Relaxed crystal structures

Li2CoSiO4 (Pna21), relaxed in r2SCAN+U:
{"group": "Pna2_1", "cell": {"a": 10.677, "b": 6.233, "c": 4.934}, "sites": [["Li", "4a", 0.0784, 0.243, 0], ["Li", "4a", 0.1621, 1.0006, 0.4997], ["Co", "4a", 0.1648, 0.4937, 0.4971], ["Si", "4a", 0.0861, 0.7502, 0.9927], ["O", "4a", 0.0588, 0.2469, 0.601], ["O", "4a", 0.0889, 0.7503, 0.6612], ["O", "4a", 0.1584, 0.5318, 0.0952], ["O", "4a", 0.1576, 0.9656, 0.1036]]}

NaO3 (Imm2), relaxed in r2SCAN+U:
{"group": "Imm2", "cell": {"a": 3.433, "b": 5.307, "c": 5.684}, "sites": [["Na", "2a", 0, 0, 0], ["O", "2a", 0, 0, 0.4871], ["O", "4d", 0, 0.21, 0.6186]]}

NaNO2 (Imm2), no spin, relaxed in r2SCAN+U:
{"group": "Imm2", "cell": {"a": 3.487, "b": 5.39, "c": 5.513}, "sites": [["Na", "2a", 0, 0, 0], ["N", "2a", 0, 0, 0.464], ["O", "4d", 0, 0.1959, 0.5876]]}

K10Co4O9 (P1), relaxed in r2SCAN+U:
{"group": "P1", "cell": {"a": 6.681, "b": 9.04, "c": 9.183, "alpha": 60.4, "beta": 68.32, "gamma": 89.19}, "sites": [["K", "1a", 0, 0, 0], ["K", "1a", 0.0068, 0.9321, 0.4758], ["K", "1a", 0.1876, 0.654, 0.335], ["K", "1a", 0.3477, 0.4033, 0.7422], ["K", "1a", 0.3753, 0.3877, 0.1438], ["K", "1a", 0.5043, 0.8503, 0.4743], ["K", "1a", 0.5505, 0.8397, 0.8732], ["K", "1a", 0.7084, 0.5853, 0.2983], ["K", "1a", 0.8935, 0.307, 0.1446], ["K", "1a", 0.9006, 0.2249, 0.6324], ["Co", "1a", 0.1046, 0.7278, 0.8576], ["Co", "1a", 0.4134, 0.1574, 0.5495], ["Co", "1a", 0.4821, 0.0813, 0.0691], ["Co", "1a", 0.8248, 0.5116, 0.7429], ["O", "1a", 0.0774, 0.6245, 0.7287], ["O", "1a", 0.1249, 0.6267, 0.0754], ["O", "1a", 0.1479, 0.9708, 0.6979], ["O", "1a", 0.218, 0.1445, 0.1053], ["O", "1a", 0.3287, 0.3654, 0.4605], ["O", "1a", 0.573, 0.8773, 0.1405], ["O", "1a", 0.6765, 0.0939, 0.5183], ["O", "1a", 0.7292, 0.2806, 0.9369], ["O", "1a", 0.755, 0.625, 0.5489]]}

Li3Co3Ge6O16 (P21), relaxed in r2SCAN+U:
{"group": "P2_1", "cell": {"a": 8.263, "b": 8.26, "c": 8.26, "beta": 89.18}, "sites": [["Li", "2a", -0.0035, 0, 0.2469], ["Li", "2a", 0.1232, 0.6302, 0.1237], ["Li", "2a", 0.3721, 0.3795, 0.6244], ["Co", "2a", 0.2431, 0.2575, 0.9936], ["Co", "2a", 0.2713, 0.7291, 0.4792], ["Co", "2a", 0.4781, 0.5268, 0.2733], ["Ge", "2a", 0.128, 0.8756, 0.8734], ["Ge", "2a", 0.1228, 0.1277, 0.6224], ["Ge", "2a", 0.1168, 0.3716, 0.3782], ["Ge", "2a", 0.3729, 0.6311, 0.8741], ["Ge", "2a", 0.3707, 0.8827, 0.118], ["Ge", "2a", 0.3674, 0.1275, 0.3706], ["O", "2a", 0.0962, 0.3708, 0.1442], ["O", "2a", 0.1024, 0.5948, 0.3756], ["O", "2a", 0.1185, 0.8867, 0.6359], ["O", "2a", 0.1146, 0.3496, 0.605], ["O", "2a", 0.1305, 0.1082, 0.8469], ["O", "2a", 0.1322, 0.1361, 0.384], ["O", "2a", 0.1448, 0.8879, 0.0951], ["O", "2a", 0.1527, 0.6486, 0.8686], ["O", "2a", 0.3409, 0.3544, 0.3667], ["O", "2a", 0.3506, 0.1246, 0.5935], ["O", "2a", 0.3681, 0.8712, 0.8811], ["O", "2a", 0.3691, 0.9013, 0.341], ["O", "2a", 0.3783, 0.6601, 0.1011], ["O", "2a", 0.3848, 0.1193, 0.1309], ["O", "2a", 0.3958, 0.4067, 0.884], ["O", "2a", 0.4091, 0.6317, 0.6492]]}

Na2CoGeO4 (Pc), relaxed in r2SCAN+U:
{"group": "Pc", "cell": {"a": 5.318, "b": 5.614, "c": 8.913, "beta": 126.6}, "sites": [["Na", "2a", 0, 0.1773, 0], ["Na", "2a", 0.2577, 0.3216, 0.7552], ["Co", "2a", 0.7618, 0.3154, 0.2482], ["Ge", "2a", 0.5208, 0.1834, 0.5024], ["O", "2a", 0.1774, 0.2947, 0.2971], ["O", "2a", 0.4613, 0.1194, 0.0269], ["O", "2a", 0.6357, 0.3431, 0.7049], ["O", "2a", 0.825, 0.2059, 0.4776]]}

Li2CoGeO4 (Pc), relaxed in r2SCAN+U:
{"group": "Pc", "cell": {"a": 5.021, "b": 5.459, "c": 8.097, "beta": 128.41}, "sites": [["Li", "2a", 0, 0.1626, 0], ["Li", "2a", 0.252, 0.3272, 0.7514], ["Co", "2a", 0.7472, 0.3348, 0.2457], ["Ge", "2a", 0.5067, 0.1676, 0.5002], ["O", "2a", 0.1694, 0.3229, 0.2716], ["O", "2a", 0.3913, 0.1371, -0.0009], ["O", "2a", 0.6205, 0.3187, 0.7288], ["O", "2a", 0.8581, 0.1746, 0.5005]]}
